Relaxed surfaces of Hf4S8Cu (P3m1)

Miller indices refer to the conventional cell with roughly a = 7.3 Å, c = 6.0 Å. A slab's termination, or an adsorbate's site, needn't be the most stable one. Unless it was free, the lattice is the bulk crystal's, which may come from another functional.

A (0001) slab (2 Cu, 8 Hf and 16 S atoms), relaxed in RPBE with the first 14 atoms held:
26
Lattice="7.3364 0 0 -3.6682 6.3535 0 0 0 25.4412" pbc="T T F"
Cu 3.668 2.118 6.829
S 1.767 1.02 7.23
S 5.569 1.02 7.23
S 3.668 4.313 7.23
S 0 4.236 7.275
Hf 0 0 8.81
Hf -1.811 3.19 8.772
Hf 1.811 3.19 8.772
Hf 0 6.326 8.772
S 0 2.113 10.232
S -1.838 5.297 10.232
S 1.838 5.297 10.232
S 3.668 2.118 10.289
Cu 3.668 2.118 12.652
S 1.814 1.047 13.666
S 5.522 1.047 13.666
S 0 4.236 13.711
S 3.668 4.259 13.666
Hf 0 0 15.226
Hf -1.829 3.179 15.17
Hf 1.829 3.179 15.17
Hf 0 6.348 15.17
S 0 2.115 16.636
S 3.668 2.118 16.614
S -1.837 5.296 16.636
S 1.837 5.296 16.636

A (0001) slab with O added as an adsorbate (2 Cu, 8 Hf, 1 O and 16 S atoms), relaxed in RPBE with the first 17 atoms held:
27
Lattice="7.3364 0 0 -3.6682 6.3535 0 0 0 25.4412" pbc="T T F"
S 0 2.115 6.298
S 3.668 2.118 6.322
S -1.837 5.296 6.298
S 1.837 5.296 6.298
Hf 0 0 7.71
Hf -1.827 3.181 7.763
Hf 1.827 3.181 7.763
Hf 0 6.345 7.763
S 0 4.236 9.245
S 1.823 1.053 9.26
S 5.513 1.053 9.26
S 3.668 4.248 9.26
Cu 3.668 2.118 10.289
S 0 2.113 12.71
S 3.668 2.118 12.652
S -1.838 5.297 12.71
S 1.838 5.297 12.71
Hf -1.839 3.227 14.135
Hf -3.617 6.329 14.053
Hf 1.798 3.184 14.15
Hf 3.743 0.025 14.343
O 5.718 1.11 14.976
S 1.653 1.024 15.702
S -0.063 4.142 15.67
S 3.653 4.372 15.687
Cu 3.47 2.264 16.274
S 5.022 0.719 16.553

A (0001) slab with O added as an adsorbate (2 Cu, 8 Hf, 1 O and 16 S atoms), relaxed in RPBE with the first 14 atoms held:
27
Lattice="7.3364 0 0 -3.6682 6.3535 0 0 0 25.4412" pbc="T T F"
Cu 3.668 2.118 6.829
S 1.767 1.02 7.23
S 5.569 1.02 7.23
S 3.668 4.313 7.23
S 0 4.236 7.275
Hf 0 0 8.81
Hf -1.811 3.19 8.772
Hf 1.811 3.19 8.772
Hf 0 6.326 8.772
S 0 2.113 10.232
S -1.838 5.297 10.232
S 1.838 5.297 10.232
S 3.668 2.118 10.289
Cu 3.668 2.118 12.652
S 1.768 1.021 13.647
S 5.585 1.011 13.566
S -0.001 4.236 13.584
S 3.668 4.311 13.647
Hf 3.724 0.05 14.99
Hf 5.487 3.104 14.99
Hf 1.799 3.197 15.073
Hf -3.597 6.312 15.453
S 3.663 2.121 16.499
S -0.043 2.223 16.559
S 1.722 5.279 16.559
S -1.51 5.108 16.656
O -2.851 5.882 17.281

A (0001) slab with CO added as an adsorbate (1 C, 2 Cu, 8 Hf, 1 O and 16 S atoms), relaxed in RPBE with the first 17 atoms held:
28
Lattice="7.3364 0 0 -3.6682 6.3535 0 0 0 25.4412" pbc="T T F"
S 0 2.115 6.298
S 3.668 2.118 6.322
S -1.837 5.296 6.298
S 1.837 5.296 6.298
Hf 0 0 7.71
Hf -1.827 3.181 7.763
Hf 1.827 3.181 7.763
Hf 0 6.345 7.763
S 0 4.236 9.245
S 1.823 1.053 9.26
S 5.513 1.053 9.26
S 3.668 4.248 9.26
Cu 3.668 2.118 10.289
S 0 2.113 12.71
S 3.668 2.118 12.652
S -1.838 5.297 12.71
S 1.838 5.297 12.71
Hf 0 0 14.116
Hf -1.805 3.194 14.166
Hf 1.805 3.194 14.166
Hf 0 6.32 14.166
S 1.819 1.05 15.673
S 5.518 1.05 15.673
S 0 4.236 15.669
S 3.668 4.253 15.673
Cu 3.668 2.118 16.716
C 3.668 2.117 18.567
O 3.666 2.117 19.713

A (0001) slab with CO added as an adsorbate (1 C, 2 Cu, 8 Hf, 1 O and 16 S atoms), relaxed in RPBE with the first 14 atoms held:
28
Lattice="7.3364 0 0 -3.6682 6.3535 0 0 0 25.4412" pbc="T T F"
Cu 3.668 2.118 6.829
S 1.767 1.02 7.23
S 5.569 1.02 7.23
S 3.668 4.313 7.23
S 0 4.236 7.275
Hf 0 0 8.81
Hf -1.811 3.19 8.772
Hf 1.811 3.19 8.772
Hf 0 6.326 8.772
S 0 2.113 10.232
S -1.838 5.297 10.232
S 1.838 5.297 10.232
S 3.668 2.118 10.289
Cu 3.668 2.118 12.652
S 1.812 1.047 13.652
S 5.525 1.047 13.653
S 0 4.237 13.694
S 3.668 4.263 13.652
Hf 0 0.001 15.223
Hf -1.83 3.18 15.154
Hf 1.83 3.18 15.153
Hf 0 6.35 15.154
S 0 2.119 16.623
S 3.668 2.119 16.597
S -1.834 5.296 16.623
S 1.834 5.296 16.623
O 3.827 4.442 20.594
C 3.035 3.647 20.791

A (0001) slab (2 Cu, 8 Hf and 16 S atoms), relaxed in RPBE with the first 17 atoms held:
26
Lattice="7.3364 0 0 -3.6682 6.3535 0 0 0 25.4412" pbc="T T F"
S 0 2.115 6.298
S 3.668 2.118 6.322
S -1.837 5.296 6.298
S 1.837 5.296 6.298
Hf 0 0 7.71
Hf -1.827 3.181 7.763
Hf 1.827 3.181 7.763
Hf 0 6.345 7.763
S 0 4.236 9.245
S 1.823 1.053 9.26
S 5.513 1.053 9.26
S 3.668 4.248 9.26
Cu 3.668 2.118 10.289
S 0 2.113 12.71
S 3.668 2.118 12.652
S -1.838 5.297 12.71
S 1.838 5.297 12.71
Hf 0 0 14.12
Hf -1.795 3.199 14.165
Hf 1.795 3.199 14.165
Hf 0 6.309 14.165
S 1.768 1.02 15.703
S 5.569 1.02 15.703
S 0 4.236 15.674
S 3.668 4.313 15.703
Cu 3.668 2.118 16.094
